Relaxed structures from a DFT study of a Si vacancy near the interface of SiO2 on Si(001) (model 3)

They can include metastable forms and reference structures, such as a clean host or a free molecule. Learned potentials proposed many of the starting structures, and made any amorphous part.

A periodic cell (H6O69Si132, charge +1, net moment 1 μB), relaxed in r2SCAN:
207
Lattice="10.8886 0 0 0 10.8886 0 0.5359 0.1607 30.0152" pbc="T T T"
O 2.838 8.193 0.134
O 8.336 2.704 0.247
Si 4.368 4.159 0.634
Si 8.785 9.187 0.595
Si 3.971 9.322 0.597
Si 1.28 1.189 0.677
Si 7.223 1.598 0.737
Si 7.382 7.272 0.72
Si 9.463 3.756 0.84
Si 1.685 7.255 0.827
Si 2.812 5.427 1.933
Si 5.573 8.174 1.937
Si 8.341 5.487 1.969
Si 2.809 10.832 1.954
Si 0.096 2.584 2.137
Si 5.634 2.757 2.051
Si 8.278 10.867 2.11
Si 1.441 9.2 3.033
Si 4.204 1.323 3.297
Si 1.494 4.046 3.339
Si 4.28 6.703 3.297
Si 7.001 4.095 3.384
Si 9.67 6.757 3.395
Si 6.852 9.515 3.402
Si 9.709 1.217 3.489
Si 2.856 8.085 4.592
Si 0.187 10.601 4.615
Si 2.857 2.666 4.682
Si 8.33 2.666 4.735
Si 0.157 5.405 4.72
Si 5.594 5.384 4.732
Si 8.272 8.124 4.698
Si 5.529 10.89 4.735
Si 1.49 1.218 5.975
Si 1.537 6.759 6.048
Si 4.169 9.466 6.023
Si 6.929 1.336 6.082
Si 4.214 4.021 6.068
Si 9.689 4.021 6.081
Si 6.936 6.755 6.086
Si 9.658 9.435 6.074
Si 0.152 2.605 7.389
Si 5.579 2.688 7.441
Si 2.868 5.393 7.43
Si 8.314 5.383 7.423
Si 0.144 8.088 7.418
Si 5.55 8.13 7.411
Si 2.839 10.823 7.406
Si 8.308 10.844 7.418
Si 4.201 1.315 8.757
Si 9.657 1.308 8.803
Si 1.509 3.991 8.758
Si 6.949 4.043 8.801
Si 9.681 6.731 8.78
Si 4.218 6.765 8.806
Si 1.479 9.472 8.782
Si 6.918 9.494 8.772
Si 2.878 2.672 10.147
Si 11.037 5.352 10.124
Si 8.291 8.101 10.098
Si 5.552 10.876 10.128
Si 8.299 2.682 10.174
Si 5.6 5.409 10.16
Si 2.844 8.134 10.159
Si 11.022 10.829 10.158
Si 1.519 1.309 11.503
Si 6.877 1.351 11.523
Si 4.245 4.043 11.518
Si 9.68 4.042 11.532
Si 1.502 6.716 11.493
Si 6.963 6.773 11.52
Si 4.195 9.54 11.506
Si 9.623 9.451 11.473
Si 10.962 8.043 12.809
Si 5.582 8.182 12.808
Si 8.214 10.8 12.793
Si 11.063 2.668 12.851
Si 2.913 5.411 12.877
Si 8.327 5.415 12.907
Si 2.856 10.883 12.934
Si 5.567 2.735 12.968
Si 9.593 1.276 14.054
Si 1.431 9.395 14.115
Si 1.564 4.025 14.217
Si 4.279 6.856 14.201
Si 6.886 9.492 14.25
Si 6.967 4.128 14.334
Si 9.662 6.761 14.319
Si 4.205 1.377 14.368
Si 10.883 10.719 15.375
Si 8.377 2.645 15.519
Si 2.816 8.144 15.52
Si 11.106 5.367 15.58
Si 8.263 8.164 15.637
Si 3.054 2.949 15.745
Si 5.769 5.735 15.653
Si 5.585 10.878 15.672
O 1.06 0.859 16.082
Si 10.107 3.626 16.765
Si 7.267 1.132 16.931
Si 4.22 4.603 16.868
Si 1.788 6.537 16.899
Si 4.002 9.611 16.887
Si 9.404 9.733 16.9
Si 0.821 1.989 17.221
O 2.34 2.58 17.231
Si 6.911 7.117 17.263
O 3.012 5.58 17.426
O 8.349 10.884 17.43
H 3.083 10.55 17.591
O 5.015 3.98 18.144
H 9.697 4.008 18.129
O 6.76 1.98 18.232
O 1.069 7.18 18.212
O 9.993 8.974 18.228
Si 5.384 8.54 18.396
O 11.191 1.216 18.542
Si 6.313 3.389 18.895
O 7.554 4.444 18.917
O 9.553 6.424 18.972
Si 10.614 7.661 18.963
Si 7.977 6.009 19.149
O 5.995 9.827 19.245
O 4.784 7.519 19.546
Si 10.916 1.241 20.13
O 5.845 3.122 20.403
O 9.326 1.185 20.493
O 11.027 8.126 20.458
O 0.668 2.602 20.686
O 7.701 6.309 20.74
Si 5.658 10.415 20.727
O 0.698 10.775 20.731
O 4.662 0.796 20.758
O 3.251 2.968 21.034
Si 4.564 7.684 21.15
Si 4.712 2.341 21.245
O 1.583 4.976 21.402
Si 10.931 9.447 21.389
O 7.039 10.91 21.385
O 3.034 7.279 21.485
O 4.923 9.218 21.547
Si 8.598 0.278 21.634
Si 1.775 3.356 21.578
O 9.357 9.736 21.672
O 5.514 6.711 22.016
Si 7 6.114 22.194
Si 2.319 6.09 22.314
O 6.941 4.56 22.664
O 5.198 2.509 22.786
O 0.803 9.188 22.784
O 8.765 1.026 23.056
O 1.508 2.857 23.093
O 3.458 5.265 23.121
O 1.333 6.71 23.43
O 7.726 6.937 23.393
Si 6.164 3.505 23.624
H 1.93 3.305 23.831
Si 0.665 8.084 23.947
O 10.017 7.79 24.26
Si 8.121 1.273 24.507
O 7.191 2.595 24.479
O 5.279 4.347 24.695
Si 3.908 5.191 24.658
Si 8.596 7.236 24.72
O 7.249 10.84 24.92
O 4.109 6.664 25.281
O 1.354 8.634 25.289
O 2.686 4.41 25.395
O 9.345 1.556 25.538
O 8.791 5.866 25.587
O 7.943 8.38 25.681
O 5.438 8.915 25.753
Si 6.907 9.603 25.91
H 2.768 10.658 25.891
O 0.711 2.924 26.295
Si 4.544 7.728 26.418
Si 2.116 9.463 26.438
Si 10.133 2.343 26.702
Si 2.008 3.79 26.716
O 9.289 3.671 27.115
Si 8.972 5.266 27.077
O 3.235 8.443 27.059
O 3.077 2.767 27.366
O 6.961 10.253 27.406
O 5.318 4.184 27.453
O 5.362 6.883 27.551
O 1.049 9.947 27.574
O 1.696 5.024 27.74
O 5.294 1.472 27.758
O 10.163 6.106 27.84
O 10.353 1.231 27.886
O 7.583 5.469 27.87
Si 4.538 2.878 28.026
Si 5.999 5.505 28.116
Si 6.137 0.27 28.456
Si 10.975 10.78 28.558
Si 0.57 5.664 28.72
O 9.809 9.739 29.111
H 7.668 7.252 29.294
O 5.144 10.171 29.274
O 7.204 0.98 29.44
H 2.36 2.182 29.619
O 4.365 3.165 29.618
O 1.189 6.879 29.647
O 10.957 4.447 29.653
O 5.736 5.409 29.73
O 0.83 0.259 29.944

A periodic cell (H6O69Si132, charge +2), relaxed in r2SCAN:
207
Lattice="10.8886 0 0 0 10.8886 0 0.5359 0.1607 30.0152" pbc="T T T"
O 2.809 8.319 -0.002
O 8.305 2.768 0.136
H 2.087 2.809 0.195
O 10.329 9.669 0.168
Si 1.626 7.253 0.42
Si 3.897 9.438 0.526
Si 6.621 6.615 0.615
Si 1.476 1.576 0.712
Si 7.308 1.587 0.688
Si 4.481 4.196 0.681
Si 9.38 3.841 0.794
Si 10.894 8.665 1.449
Si 2.765 5.534 1.754
Si 2.855 0.155 1.937
Si 8.191 5.499 1.947
Si 5.413 8.203 1.867
Si 10.863 2.666 2.122
Si 5.73 2.794 2.066
Si 8.245 0.137 2.204
Si 9.6 7.101 3.007
Si 1.433 4.177 3.214
Si 1.358 9.71 3.179
Si 4.219 1.474 3.308
Si 4.086 6.843 3.261
Si 6.821 9.551 3.264
Si 6.942 4.202 3.455
Si 9.588 1.397 3.558
Si 10.949 5.645 4.476
Si 2.804 2.843 4.633
Si 8.247 8.24 4.6
Si 2.706 8.265 4.55
Si 5.518 0.091 4.68
Si 5.475 5.555 4.693
Si 0.116 0.039 4.772
Si 8.234 2.84 4.833
Si 1.477 1.46 6.035
Si 4.153 4.163 6.041
Si 9.679 4.245 5.996
Si 1.411 6.895 5.962
Si 6.896 6.895 6.011
Si 4.119 9.584 5.968
Si 9.588 9.564 6.041
Si 6.876 1.412 6.088
Si 2.809 0.076 7.385
Si 8.254 0.054 7.425
Si 5.505 2.801 7.418
Si 10.997 2.834 7.383
Si 2.776 5.541 7.371
Si 8.255 5.527 7.38
Si 10.956 8.207 7.387
Si 5.505 8.255 7.365
Si 4.168 6.878 8.748
Si 1.438 9.579 8.734
Si 4.16 1.422 8.757
Si 9.623 1.444 8.756
Si 6.915 4.145 8.752
Si 1.47 4.151 8.764
Si 9.623 6.85 8.762
Si 6.865 9.596 8.766
Si 5.508 0.089 10.129
Si 10.983 0.056 10.117
Si 2.826 2.789 10.139
Si 5.544 5.507 10.116
Si 10.982 5.481 10.127
Si 2.799 8.239 10.129
Si 8.236 8.204 10.094
Si 8.252 2.784 10.151
Si 9.593 9.549 11.45
Si 1.481 1.395 11.482
Si 6.848 1.439 11.514
Si 4.217 4.133 11.502
Si 9.642 4.128 11.513
Si 1.47 6.819 11.482
Si 6.919 6.85 11.497
Si 4.154 9.623 11.491
Si 11.018 2.742 12.841
Si 10.927 8.135 12.804
Si 5.539 8.252 12.796
Si 8.184 10.881 12.789
Si 2.813 0.074 12.923
Si 2.874 5.492 12.868
Si 8.281 5.487 12.893
Si 5.531 2.81 12.964
Si 9.568 1.339 14.06
Si 1.408 9.466 14.114
Si 1.538 4.079 14.201
Si 4.25 6.919 14.196
Si 6.861 9.545 14.236
Si 6.943 4.185 14.328
Si 9.632 6.82 14.305
Si 4.175 1.432 14.361
Si 10.851 10.768 15.386
Si 8.349 2.7 15.532
Si 2.792 8.207 15.521
Si 11.073 5.407 15.568
Si 5.735 5.777 15.644
Si 8.226 8.205 15.637
Si 3.014 2.993 15.748
Si 5.552 10.917 15.664
O 1.024 0.9 16.103
Si 10.088 3.664 16.782
Si 7.232 1.165 16.922
Si 4.187 4.644 16.866
Si 1.758 6.584 16.876
Si 3.993 9.645 16.911
Si 9.372 9.764 16.913
O 2.307 2.624 17.234
Si 0.794 2.014 17.26
Si 6.889 7.125 17.262
O 2.982 5.63 17.405
O 8.32 10.926 17.423
H 3.079 10.586 17.617
O 4.974 4.019 18.143
H 9.69 4.067 18.14
O 6.69 1.988 18.219
O 1.033 7.221 18.181
O 9.953 9 18.241
Si 5.369 8.53 18.415
O 11.19 1.219 18.578
Si 6.263 3.399 18.89
O 7.522 4.432 18.878
O 9.527 6.437 18.947
Si 10.585 7.677 18.957
Si 7.963 5.989 19.139
O 6.022 9.784 19.273
O 4.755 7.501 19.55
Si 10.923 1.201 20.175
O 5.806 3.124 20.399
O 9.334 1.139 20.542
O 11.032 8.095 20.452
O 4.685 0.747 20.749
O 0.68 2.559 20.732
O 7.712 6.223 20.74
Si 5.679 10.365 20.758
O 0.699 10.727 20.774
O 3.262 2.898 21.132
Si 4.574 7.627 21.166
Si 4.734 2.283 21.267
Si 10.931 9.388 21.421
O 7.049 10.872 21.432
O 1.602 4.913 21.503
O 3.059 7.204 21.541
O 4.947 9.158 21.571
Si 8.615 0.212 21.674
Si 1.778 3.288 21.654
O 9.351 9.66 21.675
O 5.528 6.627 21.997
Si 7.01 6.026 22.194
Si 2.367 6.021 22.398
O 6.962 4.485 22.717
O 5.295 2.384 22.788
O 0.77 9.094 22.829
O 8.828 0.909 23.117
O 1.482 2.765 23.153
O 3.505 5.178 23.195
O 7.748 6.882 23.361
O 1.427 6.665 23.541
Si 6.234 3.375 23.657
H 1.932 3.18 23.895
Si 0.684 8.013 24.021
O 10.055 7.622 24.339
O 7.273 2.473 24.52
Si 8.167 1.119 24.566
O 5.3 4.146 24.745
Si 3.921 4.977 24.726
Si 8.605 7.08 24.711
O 7.263 10.688 24.924
O 2.696 4.106 25.387
O 1.339 8.62 25.361
O 8.715 5.628 25.476
O 4.126 6.406 25.456
O 9.358 1.287 25.665
O 7.949 8.198 25.709
O 5.452 8.774 25.689
Si 6.927 9.445 25.904
H 2.751 10.59 26.104
O 0.844 2.426 26.446
Si 4.591 7.608 26.423
Si 2.126 9.346 26.564
Si 2.105 3.404 26.724
Si 10.194 2.003 26.843
Si 9.095 5.04 26.934
O 9.437 3.451 27.097
O 3.288 8.306 27.074
O 3.329 2.573 27.374
O 5.449 4.255 27.443
O 6.967 10.085 27.415
O 10.358 5.921 27.472
O 5.55 6.905 27.575
O 5.641 1.538 27.683
O 1.74 4.582 27.761
O 1.095 9.704 27.786
O 7.798 5.36 27.882
Si 4.78 2.865 27.977
Si 6.221 5.527 28.046
O 10.285 0.886 28.077
Si 6.252 0.226 28.427
Si 0.656 5.512 28.493
Si 11.34 10.742 28.846
O 1.454 6.777 29.103
O 5.09 10.317 29.231
O 1.571 0.868 29.415
H 7.753 7.412 29.434
O 7.316 0.837 29.477
O 4.694 3.234 29.56
O 10.85 4.657 29.666
O 6.054 5.553 29.79

A periodic cell (H6O69Si132, charge +2), relaxed in r2SCAN:
207
Lattice="10.8886 0 0 0 10.8886 0 0.5359 0.1607 30.0152" pbc="T T T"
O 2.825 8.183 0.142
O 8.323 2.708 0.255
Si 4.384 4.132 0.622
Si 8.781 9.176 0.595
Si 3.956 9.315 0.611
Si 1.269 1.176 0.684
Si 7.225 1.585 0.736
Si 7.372 7.269 0.712
Si 9.463 3.752 0.831
Si 1.718 7.159 0.756
Si 2.839 5.395 1.942
Si 5.57 8.171 1.938
Si 8.369 5.509 1.964
Si 2.778 10.81 1.976
Si 0.093 2.583 2.14
Si 5.642 2.747 2.057
Si 8.287 10.864 2.113
Si 1.416 9.209 3.124
Si 4.195 1.32 3.302
Si 1.49 4.043 3.342
Si 4.279 6.708 3.302
Si 7.015 4.1 3.385
Si 9.698 6.802 3.389
Si 6.849 9.521 3.399
Si 9.711 1.218 3.496
Si 2.861 8.076 4.62
Si 2.863 2.673 4.689
Si 8.333 2.67 4.739
Si 0.166 5.43 4.715
Si 5.607 5.39 4.733
Si 8.288 8.153 4.696
Si 0.189 10.629 4.663
Si 5.527 10.894 4.738
Si 1.501 1.243 6.001
Si 4.173 9.475 6.032
Si 6.928 1.339 6.086
Si 4.222 4.028 6.072
Si 9.686 4.037 6.079
Si 1.541 6.761 6.072
Si 6.952 6.759 6.083
Si 9.658 9.448 6.1
Si 0.159 2.629 7.396
Si 5.585 2.694 7.448
Si 2.878 5.395 7.442
Si 8.323 5.395 7.431
Si 0.147 8.093 7.434
Si 5.564 8.14 7.41
Si 2.845 10.827 7.42
Si 8.306 10.855 7.434
Si 4.205 1.322 8.767
Si 9.659 1.328 8.805
Si 1.513 4.002 8.771
Si 6.954 4.052 8.805
Si 9.685 6.739 8.793
Si 4.23 6.773 8.805
Si 1.48 9.482 8.792
Si 6.917 9.502 8.781
Si 11.041 5.359 10.135
Si 8.295 8.108 10.106
Si 5.556 10.881 10.14
Si 2.883 2.679 10.156
Si 8.305 2.693 10.182
Si 5.607 5.419 10.163
Si 2.852 8.143 10.161
Si 11.026 10.845 10.162
Si 1.52 1.32 11.511
Si 6.879 1.364 11.528
Si 4.249 4.055 11.52
Si 9.68 4.051 11.541
Si 1.508 6.726 11.495
Si 6.965 6.781 11.525
Si 4.194 9.546 11.514
Si 9.621 9.469 11.473
Si 10.966 8.055 12.805
Si 5.585 8.188 12.812
Si 8.215 10.81 12.798
Si 11.066 2.676 12.859
Si 2.916 5.42 12.878
Si 8.329 5.424 12.912
Si 2.857 10.891 12.939
Si 5.57 2.746 12.97
Si 9.587 1.29 14.06
Si 1.43 9.406 14.116
Si 1.565 4.04 14.221
Si 4.275 6.866 14.204
Si 6.966 4.138 14.339
Si 9.662 6.771 14.32
Si 6.884 9.499 14.254
Si 4.211 1.388 14.37
Si 10.88 10.728 15.375
Si 8.379 2.658 15.527
Si 2.816 8.157 15.521
Si 11.104 5.377 15.582
Si 5.773 5.747 15.647
Si 8.257 8.165 15.634
Si 3.049 2.953 15.746
Si 5.582 10.883 15.674
O 1.054 0.869 16.08
Si 10.11 3.635 16.774
Si 7.262 1.14 16.935
Si 4.218 4.615 16.875
Si 1.784 6.551 16.901
Si 3.997 9.623 16.891
Si 9.398 9.736 16.911
Si 0.821 1.992 17.231
O 2.342 2.584 17.23
Si 6.909 7.118 17.273
O 3.01 5.591 17.419
O 8.346 10.892 17.425
H 3.076 10.563 17.586
O 5.021 3.995 18.139
H 9.696 4.023 18.134
O 6.755 1.989 18.23
O 1.067 7.192 18.21
O 9.992 8.979 18.231
Si 5.375 8.544 18.401
O 11.185 1.209 18.54
Si 6.312 3.396 18.902
O 7.555 4.447 18.916
O 9.554 6.43 18.965
Si 10.615 7.667 18.971
Si 7.983 6.01 19.159
O 5.988 9.83 19.24
O 4.772 7.517 19.538
Si 10.913 1.238 20.134
O 5.836 3.125 20.402
O 9.323 1.179 20.495
O 11.032 8.128 20.461
O 0.664 2.606 20.671
O 7.707 6.311 20.742
Si 5.653 10.412 20.729
O 0.699 10.775 20.735
O 4.661 0.795 20.756
O 3.246 2.966 21.029
Si 4.555 7.676 21.147
Si 4.706 2.34 21.247
O 1.577 4.974 21.399
Si 10.935 9.447 21.399
O 7.038 10.899 21.38
O 3.027 7.274 21.482
O 4.919 9.21 21.541
Si 8.596 0.268 21.636
Si 1.769 3.354 21.573
O 9.358 9.728 21.671
O 5.508 6.696 21.999
Si 6.995 6.107 22.194
Si 2.314 6.085 22.314
O 6.948 4.552 22.657
O 5.196 2.508 22.785
O 0.804 9.184 22.793
O 8.754 1.008 23.061
O 1.497 2.846 23.082
O 3.457 5.257 23.115
O 1.334 6.705 23.435
O 7.706 6.94 23.394
Si 6.17 3.499 23.621
H 1.932 3.279 23.823
Si 0.659 8.076 23.952
O 10.008 7.779 24.249
Si 8.105 1.253 24.51
O 7.188 2.584 24.48
O 5.29 4.35 24.689
Si 3.905 5.17 24.651
Si 8.588 7.229 24.715
O 7.227 10.827 24.929
O 4.081 6.637 25.296
O 1.334 8.619 25.304
O 2.696 4.352 25.373
O 9.329 1.519 25.546
O 8.78 5.851 25.572
O 7.941 8.368 25.686
O 5.43 8.888 25.747
Si 6.894 9.582 25.912
H 2.762 10.642 25.886
O 0.71 2.87 26.273
Si 4.532 7.708 26.417
Si 2.112 9.451 26.44
Si 10.127 2.314 26.692
Si 2.007 3.736 26.687
O 9.295 3.652 27.098
Si 8.962 5.243 27.055
O 3.23 8.431 27.066
O 3.072 2.726 27.368
O 5.3 4.17 27.448
O 6.941 10.217 27.419
O 5.353 6.868 27.556
O 1.058 9.941 27.59
O 1.684 4.975 27.7
O 5.306 1.459 27.757
O 10.153 6.081 27.825
O 10.343 1.218 27.896
O 7.577 5.442 27.858
Si 4.535 2.855 28.019
Si 5.993 5.487 28.104
Si 6.133 0.253 28.461
Si 10.972 10.77 28.561
Si 0.564 5.615 28.675
O 9.81 9.721 29.116
H 7.656 7.233 29.289
O 5.123 10.184 29.3
O 7.206 0.955 29.449
H 2.371 2.162 29.632
O 4.369 3.139 29.617
O 10.959 4.418 29.638
O 1.217 6.824 29.592
O 5.74 5.389 29.724
O 0.81 0.253 29.959

A periodic cell (H6O69Si132, charge -1, net moment 1 μB), relaxed in r2SCAN:
207
Lattice="10.8886 0 0 0 10.8886 0 0.5359 0.1607 30.0152" pbc="T T T"
O 2.709 8.344 0.058
O 8.349 2.646 0.218
H 2.19 2.843 0.485
Si 1.433 7.39 0.539
Si 3.855 9.402 0.598
Si 6.63 6.595 0.717
Si 7.436 1.396 0.815
Si 1.49 1.588 0.795
Si 9.38 3.781 0.846
Si 4.461 4.18 0.767
Si 10.622 8.915 1.472
Si 2.698 5.566 1.805
Si 5.398 8.183 1.933
Si 2.805 0.096 2.004
Si 8.216 5.456 2.017
Si 5.768 2.692 2.075
Si 8.582 10.64 2.086
Si 10.852 2.628 2.195
Si 9.648 7.074 3.088
Si 1.28 9.641 3.226
Si 4.208 1.433 3.334
Si 1.419 4.154 3.273
Si 4.061 6.816 3.311
Si 6.867 9.545 3.283
Si 6.925 4.144 3.481
Si 9.547 1.296 3.561
Si 10.918 5.584 4.539
Si 2.674 8.232 4.578
Si 8.224 8.172 4.631
Si 5.524 0.025 4.668
Si 2.801 2.808 4.653
Si 5.463 5.507 4.699
Si 8.239 2.757 4.813
Si 0.111 10.907 4.808
Si 9.646 4.178 6.021
Si 1.39 6.856 5.996
Si 6.868 6.851 6.038
Si 4.099 9.556 5.978
Si 1.468 1.434 6.067
Si 6.851 1.376 6.093
Si 4.137 4.135 6.063
Si 9.568 9.528 6.058
Si 2.802 0.039 7.392
Si 5.494 2.762 7.411
Si 10.978 2.792 7.399
Si 2.765 5.506 7.384
Si 8.241 5.479 7.383
Si 5.481 8.222 7.368
Si 10.936 8.179 7.397
Si 8.232 10.911 7.422
Si 1.419 9.557 8.741
Si 4.144 1.401 8.761
Si 9.601 1.408 8.767
Si 1.446 4.123 8.773
Si 6.891 4.112 8.757
Si 9.598 6.818 8.766
Si 4.146 6.854 8.761
Si 6.841 9.569 8.767
Si 5.493 0.067 10.12
Si 2.811 2.761 10.129
Si 8.235 2.756 10.143
Si 5.53 5.478 10.106
Si 10.962 5.457 10.12
Si 2.78 8.218 10.123
Si 8.217 8.179 10.084
Si 10.963 10.913 10.115
Si 9.57 9.526 11.444
Si 1.459 1.378 11.474
Si 6.83 1.419 11.51
Si 4.195 4.113 11.494
Si 9.62 4.109 11.506
Si 1.448 6.802 11.476
Si 6.896 6.829 11.487
Si 4.133 9.61 11.483
Si 11.002 2.727 12.82
Si 2.859 5.476 12.846
Si 10.907 8.117 12.786
Si 5.522 8.239 12.773
Si 8.17 10.865 12.774
Si 5.511 2.794 12.944
Si 8.263 5.471 12.876
Si 2.794 10.946 12.905
Si 9.554 1.327 14.046
Si 1.382 9.456 14.097
Si 1.518 4.07 14.18
Si 4.232 6.91 14.174
Si 6.838 9.536 14.218
Si 4.152 1.423 14.343
Si 6.922 4.172 14.309
Si 9.613 6.807 14.286
Si 10.833 10.759 15.366
Si 8.328 2.689 15.507
Si 11.056 5.4 15.546
Si 2.772 8.197 15.494
Si 5.717 5.768 15.62
Si 8.211 8.199 15.611
Si 5.534 10.912 15.645
Si 2.999 2.99 15.714
O 1.012 0.865 16.121
Si 10.069 3.655 16.752
Si 4.17 4.639 16.834
Si 1.745 6.572 16.846
Si 7.217 1.159 16.9
Si 3.974 9.632 16.885
Si 9.35 9.76 16.88
Si 0.783 2.02 17.231
O 2.295 2.624 17.214
Si 6.874 7.125 17.234
O 2.967 5.62 17.398
O 8.302 10.918 17.419
H 3.071 10.562 17.623
O 4.955 4.011 18.124
H 9.679 4.045 18.12
O 6.687 1.987 18.213
O 1.024 7.213 18.164
O 9.938 9.001 18.223
Si 5.36 8.526 18.378
O 11.198 1.263 18.586
Si 6.252 3.404 18.86
O 7.507 4.441 18.875
O 9.517 6.437 18.939
Si 10.574 7.677 18.923
Si 7.944 6.004 19.115
O 6.008 9.784 19.249
O 4.765 7.503 19.541
Si 10.922 1.214 20.168
O 5.798 3.144 20.38
O 11.021 8.098 20.425
O 9.33 1.144 20.527
O 4.69 0.764 20.735
O 7.71 6.24 20.729
Si 5.672 10.372 20.725
O 0.672 2.553 20.784
O 0.695 10.732 20.75
O 3.259 2.893 21.141
Si 4.579 7.644 21.148
Si 4.742 2.298 21.255
Si 10.931 9.388 21.392
O 7.048 10.861 21.403
O 1.612 4.916 21.505
O 3.065 7.209 21.519
O 4.926 9.182 21.55
Si 8.609 0.215 21.655
Si 1.784 3.294 21.677
O 9.354 9.666 21.664
O 5.541 6.672 22.003
Si 7.023 6.065 22.191
Si 2.382 6.03 22.389
O 6.959 4.523 22.712
O 5.314 2.403 22.77
O 0.791 9.101 22.788
O 8.808 0.921 23.09
O 1.508 2.797 23.188
O 3.53 5.201 23.181
O 7.77 6.918 23.356
O 1.435 6.676 23.519
Si 6.239 3.403 23.649
H 1.913 3.25 23.936
Si 0.711 8.037 24
O 10.078 7.66 24.311
O 7.29 2.509 24.495
Si 8.191 1.16 24.557
O 5.297 4.154 24.736
Si 3.943 5.027 24.724
Si 8.628 7.132 24.713
O 7.294 10.742 24.96
O 1.393 8.652 25.312
O 2.693 4.227 25.4
O 4.199 6.463 25.407
O 8.731 5.692 25.483
O 9.425 1.371 25.583
O 8.004 8.27 25.701
O 5.509 8.786 25.691
H 2.996 10.534 25.818
Si 6.959 9.493 25.943
O 0.867 2.566 26.382
Si 4.645 7.626 26.437
Si 2.26 9.429 26.442
Si 2.135 3.503 26.75
Si 10.231 2.103 26.785
O 9.414 3.507 27.038
Si 9.105 5.103 26.951
O 3.33 8.338 27.038
O 3.377 2.644 27.314
O 6.961 10.105 27.448
O 5.536 4.239 27.467
O 10.391 5.942 27.475
O 5.559 6.893 27.588
O 1.287 10.011 27.586
O 5.622 1.52 27.782
O 1.774 4.646 27.819
O 7.823 5.428 27.897
O 10.347 1.001 27.986
Si 4.8 2.885 28.022
Si 6.243 5.531 28.121
Si 6.242 0.202 28.525
Si 0.639 5.527 28.567
Si 0.592 10.926 28.738
O 1.36 6.812 29.198
O 1.643 1.117 29.334
O 5.08 10.257 29.28
O 7.337 0.765 29.547
H 7.758 7.394 29.53
O 4.638 3.294 29.57
O 10.789 4.589 29.64
O 6.065 5.542 29.829
O 11.018 9.948 29.945
